Relaxed structures from a DFT study of a vacancy of Si in SiGe (F-43m)

They can include metastable forms and reference structures, such as a clean host or a free molecule. Learned potentials proposed many of the starting structures, and made any amorphous part.

A periodic cell (Ge108Si107, charge -2, net moment 2 μB), relaxed in HSE06:
215
Lattice="-0.0001 0 -16.6403 16.6402 0 0.0001 0 -16.6402 0" pbc="T T T"
Ge 2.774 -13.864 -16.637
Ge -0.002 -11.095 -16.637
Si 1.385 -15.259 -15.26
Si 6.931 -15.259 -15.257
Si 12.481 -15.259 -15.256
Si 9.706 -12.48 -15.257
Si 15.254 -12.483 -15.25
Si 1.388 -9.701 -15.259
Si 6.932 -9.7 -15.256
Si 12.482 -9.701 -15.257
Si 4.152 -6.927 -15.272
Si 9.708 -6.926 -15.259
Si 15.265 -6.916 -15.276
Si 1.386 -4.16 -15.283
Si 6.906 -4.167 -15.281
Si 12.506 -4.152 -15.281
Si 4.148 -1.403 -15.276
Si 9.705 -1.393 -15.259
Si 15.261 -1.392 -15.272
Si 4.159 -12.476 -15.25
Ge 0.002 -13.873 -13.865
Ge 5.544 -13.871 -13.866
Ge 11.094 -13.868 -13.869
Ge 2.771 -11.086 -13.865
Ge 8.318 -11.091 -13.869
Ge 13.868 -11.088 -13.866
Ge 0.001 -8.307 -13.877
Ge 5.541 -8.308 -13.874
Ge 11.093 -8.315 -13.868
Ge 2.768 -5.54 -13.879
Ge 8.309 -5.541 -13.878
Ge 13.873 -5.544 -13.877
Ge 0.004 -2.779 -13.879
Ge 5.539 -2.776 -13.877
Ge 11.103 -2.778 -13.878
Ge 2.772 -0.012 -13.877
Ge 8.319 -0.004 -13.868
Ge 13.872 -0.011 -13.874
Si 4.156 -15.265 -12.483
Si 9.706 -15.255 -12.481
Si 15.256 -15.265 -12.479
Si 1.386 -12.48 -12.481
Si 6.931 -12.48 -12.481
Si 12.482 -12.48 -12.481
Si 4.156 -9.695 -12.479
Si 9.706 -9.704 -12.481
Si 15.256 -9.694 -12.483
Si 1.386 -6.924 -12.481
Si 6.929 -6.926 -12.48
Si 12.484 -6.926 -12.482
Si 4.154 -4.16 -12.481
Si 9.706 -4.16 -12.481
Si 15.258 -4.16 -12.481
Si 1.386 -1.395 -12.481
Si 6.929 -1.393 -12.482
Si 12.484 -1.393 -12.48
Ge 2.771 -13.873 -11.097
Ge 8.318 -13.868 -11.093
Ge 13.868 -13.871 -11.096
Ge 0.002 -11.086 -11.097
Ge 5.544 -11.088 -11.095
Ge 11.094 -11.091 -11.093
Ge 2.772 -8.307 -11.085
Ge 8.319 -8.315 -11.094
Ge 13.871 -8.308 -11.088
Ge 0.004 -5.54 -11.083
Ge 5.539 -5.543 -11.085
Ge 11.103 -5.541 -11.084
Ge 2.768 -2.779 -11.083
Ge 8.309 -2.778 -11.084
Ge 13.873 -2.776 -11.085
Ge 0.001 -0.012 -11.086
Ge 5.541 -0.011 -11.088
Ge 11.093 -0.004 -11.094
Si 1.387 -15.259 -9.703
Si 6.932 -15.259 -9.706
Si 12.482 -15.258 -9.705
Si 4.159 -12.483 -9.712
Si 9.706 -12.48 -9.705
Si 15.254 -12.476 -9.712
Si 1.385 -9.7 -9.702
Si 6.931 -9.701 -9.705
Si 12.481 -9.7 -9.706
Si 4.148 -6.916 -9.686
Si 9.705 -6.926 -9.703
Si 15.26 -6.927 -9.69
Si 1.386 -4.16 -9.679
Si 6.906 -4.152 -9.681
Si 12.506 -4.167 -9.681
Si 4.152 -1.392 -9.69
Si 9.707 -1.393 -9.703
Si 15.265 -1.403 -9.686
Ge 5.546 -13.868 -8.321
Ge 11.092 -13.871 -8.319
Ge 16.638 -13.864 -8.325
Ge 2.774 -11.095 -8.325
Ge 8.321 -11.088 -8.319
Ge 13.867 -11.091 -8.321
Ge 0.01 -8.311 -8.303
Ge 5.542 -8.315 -8.316
Ge 11.099 -8.308 -8.316
Ge 2.762 -5.544 -8.273
Ge 8.31 -5.543 -8.314
Ge 13.921 -5.526 -8.266
Ge 0.01 -2.775 -8.274
Ge 5.491 -2.793 -8.265
Ge 11.102 -2.776 -8.314
Ge 2.762 -0.008 -8.303
Ge 8.313 -0.011 -8.316
Ge 13.87 -0.004 -8.317
Si 4.159 -15.256 -6.934
Si 9.708 -15.265 -6.931
Si 15.253 -15.246 -6.934
Si 1.386 -12.48 -6.935
Si 6.937 -12.483 -6.933
Si 12.475 -12.476 -6.933
Si 4.159 -9.712 -6.934
Si 9.704 -9.694 -6.931
Si 15.254 -9.704 -6.933
Si 1.357 -6.913 -6.881
Si 6.911 -6.916 -6.922
Si 12.498 -6.927 -6.927
Si 9.706 -4.16 -6.929
Si 1.415 -1.406 -6.882
Si 6.915 -1.392 -6.927
Si 12.501 -1.403 -6.922
Si 15.365 -4.205 -6.823
Si 4.047 -4.114 -6.822
Ge 16.632 -16.637 -5.556
Ge 2.78 -8.322 -5.555
Ge 2.771 -13.868 -5.546
Ge 8.322 -13.873 -5.545
Ge 13.862 -13.864 -5.549
Ge 0.001 -11.092 -5.546
Ge 5.55 -11.095 -5.549
Ge 11.091 -11.086 -5.545
Ge 8.311 -8.307 -5.546
Ge 13.884 -8.311 -5.536
Ge 5.498 -5.544 -5.536
Ge 11.104 -5.54 -5.543
Ge 8.308 -2.779 -5.543
Ge 13.914 -2.775 -5.537
Ge 5.528 -0.008 -5.536
Ge 11.102 -0.012 -5.546
Ge 0.232 -5.449 -5.315
Ge 2.538 -2.869 -5.314
Si 1.386 -15.259 -4.161
Si 6.928 -15.259 -4.162
Si 12.485 -15.259 -4.16
Si 4.16 -12.48 -4.161
Si 9.706 -12.48 -4.161
Si 15.252 -12.48 -4.161
Si 1.386 -9.7 -4.161
Si 6.928 -9.7 -4.159
Si 12.485 -9.7 -4.162
Si 9.706 -6.924 -4.161
Si 15.306 -6.913 -4.19
Si 6.904 -4.16 -4.161
Si 12.508 -4.16 -4.161
Si 4.106 -1.406 -4.19
Si 9.706 -1.395 -4.161
Si 4.106 -6.912 -4.131
Si 15.306 -1.406 -4.133
Ge 2.538 -5.448 -3.007
Ge 0.231 -2.868 -3.006
Ge 2.781 -16.637 -2.767
Ge 0.001 -13.868 -2.776
Ge 5.55 -13.864 -2.773
Ge 11.091 -13.873 -2.776
Ge 2.771 -11.092 -2.776
Ge 8.322 -11.086 -2.776
Ge 13.862 -11.095 -2.773
Ge 5.528 -8.311 -2.785
Ge 11.102 -8.307 -2.775
Ge 16.633 -8.322 -2.766
Ge 8.308 -5.54 -2.779
Ge 13.914 -5.544 -2.785
Ge 5.498 -2.776 -2.785
Ge 11.104 -2.779 -2.779
Ge 8.311 -0.012 -2.775
Ge 13.884 -0.008 -2.785
Si 4.048 -4.205 -1.499
Si 15.365 -4.115 -1.499
Si 9.704 -15.265 -1.391
Si 15.254 -15.256 -1.388
Si 4.159 -15.247 -1.388
Si 1.386 -12.48 -1.387
Si 6.937 -12.476 -1.388
Si 12.475 -12.483 -1.388
Si 4.159 -9.704 -1.388
Si 9.708 -9.695 -1.39
Si 15.254 -9.713 -1.388
Si 1.416 -6.913 -1.44
Si 6.915 -6.927 -1.395
Si 12.502 -6.916 -1.399
Si 9.706 -4.16 -1.393
Si 1.358 -1.406 -1.44
Si 6.911 -1.403 -1.399
Si 12.498 -1.392 -1.395
Ge 5.491 -5.527 -0.056
Ge 13.922 -2.793 -0.056
Ge 8.321 -13.871 -0.003
Ge 13.867 -13.868 -0.001
Ge 5.546 -11.091 -0.001
Ge 11.092 -11.088 -0.003
Ge 2.762 -8.311 -0.018
Ge 8.313 -8.308 -0.006
Ge 13.871 -8.316 -0.005
Ge 0.011 -5.544 -0.048
Ge 11.102 -5.543 -0.008
Ge 2.763 -2.776 -0.048
Ge 8.311 -2.776 -0.008
Ge 0.011 -0.008 -0.019
Ge 5.542 -0.004 -0.005
Ge 11.1 -0.011 -0.006

A periodic cell (Ge108Si107, charge +1, net moment 1 μB), relaxed in HSE06:
215
Lattice="-0.0001 0 -16.6403 16.6402 0 0.0001 0 -16.6402 0" pbc="T T T"
Ge 5.57 -16.632 -16.632
Ge 13.872 -13.879 -16.634
Ge 5.541 -5.535 -16.634
Ge 13.843 -2.782 -16.633
Si 1.395 -15.313 -15.313
Si 12.477 -15.257 -15.257
Si 4.159 -12.483 -15.251
Si 9.71 -12.476 -15.254
Si 15.259 -12.487 -15.261
Si 1.387 -9.707 -15.255
Si 6.928 -9.707 -15.255
Si 12.486 -9.706 -15.255
Si 4.155 -6.927 -15.261
Si 9.704 -6.937 -15.254
Si 15.255 -6.93 -15.252
Si 6.936 -4.157 -15.257
Si 1.379 -4.101 -15.313
Si 4.154 -1.367 -15.276
Si 9.707 -1.387 -15.251
Si 15.26 -1.408 -15.277
Si 6.947 -15.245 -15.245
Si 12.467 -4.169 -15.245
Ge 13.872 -16.634 -13.879
Ge 5.548 -13.866 -13.866
Ge 11.093 -13.865 -13.865
Ge 16.637 -13.9 -13.9
Ge 2.772 -11.095 -13.87
Ge 8.319 -11.091 -13.867
Ge 13.871 -11.096 -13.868
Ge 0.002 -8.318 -13.87
Ge 5.542 -8.317 -13.868
Ge 11.095 -8.322 -13.867
Ge 2.776 -5.514 -13.9
Ge 8.32 -5.549 -13.865
Ge 13.866 -5.547 -13.866
Ge 0 -2.772 -13.871
Ge 5.542 -2.779 -13.879
Ge 11.089 -2.774 -13.863
Ge 2.774 -0.002 -13.871
Ge 8.325 0.001 -13.863
Si 4.159 -15.251 -12.483
Si 9.71 -15.253 -12.476
Si 15.259 -15.261 -12.487
Si 1.389 -12.499 -12.499
Si 6.933 -12.479 -12.479
Si 12.484 -12.481 -12.481
Si 4.156 -9.706 -12.481
Si 9.707 -9.707 -12.481
Si 15.257 -9.707 -12.481
Si 1.384 -6.914 -12.499
Si 6.93 -6.933 -12.481
Si 12.481 -6.935 -12.479
Si 4.155 -4.152 -12.487
Si 9.704 -4.16 -12.476
Si 15.255 -4.162 -12.483
Si 1.387 -1.387 -12.485
Si 6.927 -1.38 -12.486
Si 12.486 -1.393 -12.487
Ge 2.772 -13.869 -11.096
Ge 8.319 -13.867 -11.092
Ge 13.871 -13.868 -11.096
Ge 0.001 -11.102 -11.103
Ge 5.545 -11.092 -11.093
Ge 11.094 -11.094 -11.094
Ge 2.772 -8.311 -11.102
Ge 8.32 -8.32 -11.094
Ge 13.869 -8.321 -11.093
Ge 0.002 -5.544 -11.096
Ge 5.542 -5.546 -11.096
Ge 11.095 -5.547 -11.092
Ge 2.77 -2.771 -11.094
Ge 8.314 -2.774 -11.095
Ge 13.872 -2.773 -11.096
Ge 0.003 -0.002 -11.094
Ge 5.541 0 -11.096
Ge 11.1 0.001 -11.095
Si 1.387 -15.254 -9.707
Si 6.928 -15.255 -9.707
Si 12.485 -15.255 -9.707
Si 4.156 -12.481 -9.707
Si 9.707 -12.481 -9.707
Si 15.257 -12.481 -9.707
Si 1.387 -9.707 -9.707
Si 6.932 -9.707 -9.707
Si 12.481 -9.707 -9.707
Si 4.156 -6.932 -9.707
Si 9.707 -6.933 -9.707
Si 15.257 -6.932 -9.707
Si 1.387 -4.159 -9.707
Si 6.928 -4.158 -9.706
Si 12.485 -4.158 -9.707
Si 4.157 -1.387 -9.707
Si 9.707 -1.387 -9.707
Si 15.256 -1.387 -9.707
Ge 0.002 -13.869 -8.318
Ge 5.542 -13.868 -8.318
Ge 11.095 -13.867 -8.322
Ge 2.772 -11.102 -8.312
Ge 8.32 -11.093 -8.32
Ge 13.869 -11.092 -8.321
Ge 0.001 -8.311 -8.311
Ge 5.545 -8.321 -8.321
Ge 11.094 -8.32 -8.32
Ge 2.772 -5.544 -8.318
Ge 8.318 -5.547 -8.322
Ge 13.871 -5.546 -8.318
Ge 0.003 -2.771 -8.319
Ge 5.541 -2.773 -8.318
Ge 11.1 -2.774 -8.319
Ge 2.77 -0.002 -8.32
Ge 8.314 0.001 -8.319
Ge 13.872 0 -8.318
Si 4.155 -15.261 -6.927
Si 9.704 -15.253 -6.937
Si 15.255 -15.251 -6.931
Si 1.384 -12.499 -6.915
Si 6.93 -12.481 -6.933
Si 12.481 -12.479 -6.935
Si 4.156 -9.707 -6.932
Si 9.707 -9.707 -6.933
Si 15.257 -9.706 -6.932
Si 1.389 -6.914 -6.914
Si 6.933 -6.935 -6.935
Si 12.484 -6.933 -6.933
Si 4.159 -4.162 -6.93
Si 9.71 -4.16 -6.937
Si 15.259 -4.152 -6.927
Si 1.387 -1.387 -6.929
Si 6.927 -1.393 -6.927
Si 12.486 -1.38 -6.927
Ge 8.325 -2.774 -5.55
Ge 11.089 0.001 -5.551
Ge 5.541 -16.634 -5.535
Ge 2.776 -13.9 -5.514
Ge 8.32 -13.865 -5.549
Ge 13.866 -13.866 -5.548
Ge 0.002 -11.095 -5.544
Ge 5.542 -11.096 -5.546
Ge 11.095 -11.091 -5.547
Ge 2.772 -8.318 -5.544
Ge 8.318 -8.322 -5.547
Ge 13.871 -8.317 -5.546
Ge 5.547 -5.547 -5.548
Ge 11.093 -5.549 -5.549
Ge 16.638 -5.513 -5.513
Ge 2.773 -2.772 -5.542
Ge 13.872 -2.779 -5.535
Ge -0.001 -0.002 -5.542
Si 6.936 -15.257 -4.157
Si 12.467 -15.245 -4.169
Si 4.155 -12.487 -4.153
Si 9.704 -12.476 -4.16
Si 15.254 -12.483 -4.163
Si 1.387 -9.706 -4.159
Si 6.928 -9.706 -4.159
Si 12.485 -9.707 -4.159
Si 4.159 -6.93 -4.162
Si 9.71 -6.937 -4.16
Si 15.259 -6.926 -4.152
Si 6.946 -4.169 -4.169
Si 12.477 -4.157 -4.157
Si 9.707 -1.387 -4.163
Si 1.378 -15.312 -4.102
Si 1.393 -4.099 -4.1
Si 4.154 -1.407 -4.137
Si 15.26 -1.367 -4.137
Ge 13.843 -16.633 -2.782
Ge -0.001 -13.871 -2.772
Ge 5.542 -13.878 -2.78
Ge 11.089 -13.863 -2.775
Ge 2.771 -11.094 -2.771
Ge 8.314 -11.094 -2.774
Ge 13.872 -11.095 -2.773
Ge 0.003 -8.319 -2.771
Ge 5.541 -8.317 -2.773
Ge 11.1 -8.319 -2.774
Ge 8.325 -5.55 -2.774
Ge 2.773 -5.542 -2.772
Ge 13.872 -5.535 -2.779
Ge 5.57 -2.781 -2.781
Ge 11.089 -2.773 -2.773
Ge 8.325 -0.001 -2.773
Ge 0.016 -2.681 -2.682
Ge 2.761 -0.086 -2.686
Si 4.154 -15.276 -1.366
Si 9.707 -15.251 -1.387
Si 15.259 -15.276 -1.408
Si 1.387 -12.485 -1.387
Si 6.927 -12.486 -1.381
Si 12.487 -12.486 -1.393
Si 4.157 -9.707 -1.387
Si 9.707 -9.707 -1.387
Si 15.256 -9.707 -1.387
Si 1.387 -6.928 -1.387
Si 6.927 -6.927 -1.393
Si 12.486 -6.927 -1.381
Si 9.707 -4.162 -1.387
Si 4.154 -4.137 -1.407
Si 15.26 -4.136 -1.367
Si 6.94 -1.387 -1.387
Si 12.474 -1.387 -1.387
Ge 2.76 -2.685 -0.088
Ge 0.012 -0.087 -0.088
Ge 2.774 -13.871 -0.002
Ge 8.325 -13.863 0.001
Ge 0.003 -11.094 -0.003
Ge 5.541 -11.095 -0.001
Ge 11.1 -11.095 0.001
Ge 2.77 -8.319 -0.002
Ge 8.314 -8.319 0.001
Ge 13.872 -8.318 -0.001
Ge 11.089 -5.55 0.001
Ge -0.001 -5.542 -0.002
Ge 8.325 -2.773 -0.001
Ge 11.089 -0.001 -0.001

A periodic cell (Ge108Si107, charge -1, net moment 1 μB), relaxed in HSE06:
215
Lattice="-0.0001 0 -16.6403 16.6402 0 0.0001 0 -16.6402 0" pbc="T T T"
Ge 5.605 -16.612 -16.613
Ge 2.764 -13.904 -16.631
Ge 8.336 -13.851 -16.636
Ge 13.858 -2.777 -16.637
Si 1.403 -3.974 -15.439
Si 1.33 -15.346 -15.347
Si 4.146 -12.494 -15.256
Si 15.254 -12.491 -15.257
Si 1.386 -9.704 -15.259
Si 6.917 -9.702 -15.256
Si 12.495 -9.695 -15.256
Si 4.148 -6.907 -15.272
Si 9.701 -6.935 -15.256
Si 15.274 -6.9 -15.27
Si 6.934 -4.154 -15.259
Si 12.472 -4.158 -15.255
Si 4.169 -1.357 -15.297
Si 15.249 -1.345 -15.302
Si 6.972 -15.231 -15.231
Si 12.47 -15.246 -15.247
Si 9.714 -12.461 -15.248
Si 9.71 -1.384 -15.249
Ge 2.753 -5.441 -13.973
Ge 2.764 -16.631 -13.905
Ge 8.336 -16.635 -13.851
Ge 13.861 -16.638 -13.876
Ge 0.009 -13.908 -13.908
Ge 5.547 -13.863 -13.864
Ge 11.09 -13.858 -13.858
Ge 2.768 -11.097 -13.87
Ge 8.311 -11.084 -13.866
Ge 13.876 -11.092 -13.869
Ge 0.003 -8.303 -13.88
Ge 5.529 -8.305 -13.874
Ge 11.097 -8.317 -13.87
Ge 8.317 -5.545 -13.868
Ge 13.871 -5.538 -13.875
Ge 5.538 -2.763 -13.891
Ge 11.092 -2.773 -13.862
Ge 16.637 -2.736 -13.925
Si 4.146 -15.255 -12.495
Si 15.254 -15.256 -12.492
Si 9.715 -15.248 -12.462
Si 1.378 -12.499 -12.5
Si 6.928 -12.475 -12.475
Si 12.487 -12.476 -12.476
Si 4.151 -9.702 -12.485
Si 9.707 -9.703 -12.482
Si 15.261 -9.699 -12.484
Si 1.392 -6.877 -12.536
Si 6.925 -6.929 -12.484
Si 12.485 -6.928 -12.486
Si 9.701 -4.157 -12.478
Si 4.148 -4.142 -12.507
Si 15.274 -4.144 -12.513
Si 1.387 -1.38 -12.507
Si 6.923 -1.378 -12.489
Si 12.481 -1.383 -12.48
Ge 5.532 -16.638 -11.099
Ge 2.768 -13.869 -11.098
Ge 8.311 -13.866 -11.084
Ge 13.876 -13.869 -11.092
Ge 0.002 -11.1 -11.1
Ge 5.538 -11.089 -11.09
Ge 11.092 -11.093 -11.093
Ge 2.764 -8.296 -11.118
Ge 8.316 -8.317 -11.097
Ge 13.869 -8.318 -11.096
Ge 0.003 -5.534 -11.11
Ge 5.529 -5.54 -11.109
Ge 11.097 -5.543 -11.097
Ge 2.764 -2.765 -11.106
Ge 8.307 -2.771 -11.097
Ge 13.884 -2.768 -11.109
Ge 0.004 -0.001 -11.104
Ge 11.101 0 -11.08
Si 1.386 -15.259 -9.704
Si 6.917 -15.256 -9.702
Si 12.495 -15.256 -9.695
Si 4.151 -12.484 -9.703
Si 9.707 -12.482 -9.703
Si 15.261 -12.484 -9.699
Si 1.386 -9.707 -9.707
Si 6.931 -9.707 -9.707
Si 12.482 -9.707 -9.707
Si 4.151 -6.929 -9.711
Si 9.707 -6.932 -9.711
Si 15.261 -6.93 -9.715
Si 1.386 -4.155 -9.709
Si 6.917 -4.157 -9.712
Si 12.495 -4.157 -9.719
Si 4.149 -1.387 -9.707
Si 9.698 -1.387 -9.707
Si 15.264 -1.387 -9.707
Ge 0.003 -13.879 -8.304
Ge 5.529 -13.873 -8.305
Ge 11.097 -13.87 -8.317
Ge 2.764 -11.118 -8.296
Ge 8.316 -11.096 -8.317
Ge 13.869 -11.095 -8.318
Ge 0.002 -8.313 -8.314
Ge 5.538 -8.324 -8.324
Ge 11.092 -8.321 -8.321
Ge 2.768 -5.544 -8.316
Ge 8.311 -5.548 -8.33
Ge 13.876 -5.545 -8.322
Ge 0.004 -2.772 -8.31
Ge 5.532 -2.775 -8.315
Ge 11.101 -2.773 -8.334
Ge 2.764 -0.008 -8.308
Ge 8.307 -0.002 -8.317
Ge 13.884 -0.005 -8.305
Si 9.715 -4.165 -6.952
Si 4.148 -15.271 -6.907
Si 9.701 -15.256 -6.935
Si 15.275 -15.269 -6.901
Si 1.392 -12.536 -6.878
Si 6.925 -12.484 -6.93
Si 12.485 -12.485 -6.928
Si 4.151 -9.711 -6.929
Si 9.707 -9.711 -6.932
Si 15.261 -9.715 -6.93
Si 1.378 -6.914 -6.914
Si 6.928 -6.938 -6.938
Si 12.487 -6.937 -6.938
Si 4.146 -4.158 -6.919
Si 15.254 -4.157 -6.922
Si 1.387 -1.393 -6.906
Si 6.923 -1.395 -6.925
Si 12.481 -1.39 -6.934
Ge 11.09 -5.556 -5.556
Ge 5.547 -5.55 -5.55
Ge 8.336 -2.778 -5.563
Ge 11.092 0 -5.552
Ge 8.317 -13.868 -5.545
Ge 13.871 -13.875 -5.539
Ge 0.003 -11.11 -5.534
Ge 5.529 -11.108 -5.54
Ge 11.097 -11.096 -5.544
Ge 2.768 -8.316 -5.544
Ge 8.311 -8.329 -5.548
Ge 13.876 -8.321 -5.545
Ge 0.009 -5.505 -5.506
Ge 2.764 -2.782 -5.509
Ge 13.861 -2.775 -5.538
Ge 5.538 -0.01 -5.523
Ge 16.637 -0.037 -5.489
Ge 2.753 -13.973 -5.441
Si 6.934 -15.259 -4.154
Si 12.472 -15.255 -4.159
Si 9.701 -12.478 -4.157
Si 1.386 -9.709 -4.155
Si 6.917 -9.711 -4.157
Si 12.495 -9.718 -4.157
Si 9.715 -6.952 -4.165
Si 4.146 -6.919 -4.158
Si 15.254 -6.922 -4.157
Si 6.972 -4.182 -4.182
Si 12.47 -4.167 -4.167
Si 9.71 -1.389 -4.165
Si 4.148 -12.506 -4.142
Si 15.275 -12.513 -4.144
Si 1.33 -4.067 -4.067
Si 4.169 -1.415 -4.117
Si 15.249 -1.429 -4.112
Si 1.403 -15.439 -3.974
Ge 13.858 -16.636 -2.777
Ge 5.538 -13.89 -2.763
Ge 11.092 -13.861 -2.774
Ge 2.764 -11.105 -2.765
Ge 8.307 -11.097 -2.771
Ge 13.884 -11.108 -2.769
Ge 0.004 -8.31 -2.772
Ge 5.532 -8.314 -2.775
Ge 11.101 -8.333 -2.774
Ge 8.336 -5.563 -2.778
Ge 2.764 -5.509 -2.783
Ge 13.861 -5.537 -2.775
Ge 5.606 -2.801 -2.801
Ge 11.093 -2.775 -2.775
Ge 8.329 -0.001 -2.773
Ge 16.637 -13.925 -2.737
Ge 0.073 -2.571 -2.572
Ge 2.789 -0.296 -2.477
Si 4.169 -15.296 -1.358
Si 9.71 -15.249 -1.384
Si 1.387 -12.507 -1.38
Si 6.923 -12.489 -1.379
Si 12.481 -12.48 -1.383
Si 4.149 -9.707 -1.387
Si 9.698 -9.707 -1.387
Si 15.264 -9.707 -1.387
Si 1.387 -6.906 -1.394
Si 6.923 -6.925 -1.395
Si 12.481 -6.933 -1.391
Si 9.71 -4.165 -1.389
Si 4.169 -4.117 -1.416
Si 15.25 -4.111 -1.429
Si 6.945 -1.387 -1.387
Si 12.477 -1.387 -1.387
Si 15.249 -15.302 -1.345
Ge 2.789 -2.477 -0.296
Ge 0.072 -0.201 -0.201
Ge 13.861 -13.876 0.002
Ge 0.004 -11.103 -0.001
Ge 5.532 -11.099 0.002
Ge 11.101 -11.08 0
Ge 2.764 -8.308 -0.009
Ge 8.307 -8.316 -0.003
Ge 13.884 -8.305 -0.005
Ge 11.092 -5.552 0
Ge 5.538 -5.523 -0.01
Ge 16.637 -5.488 -0.037
Ge 8.329 -2.772 -0.001
Ge 11.093 0.002 0.001
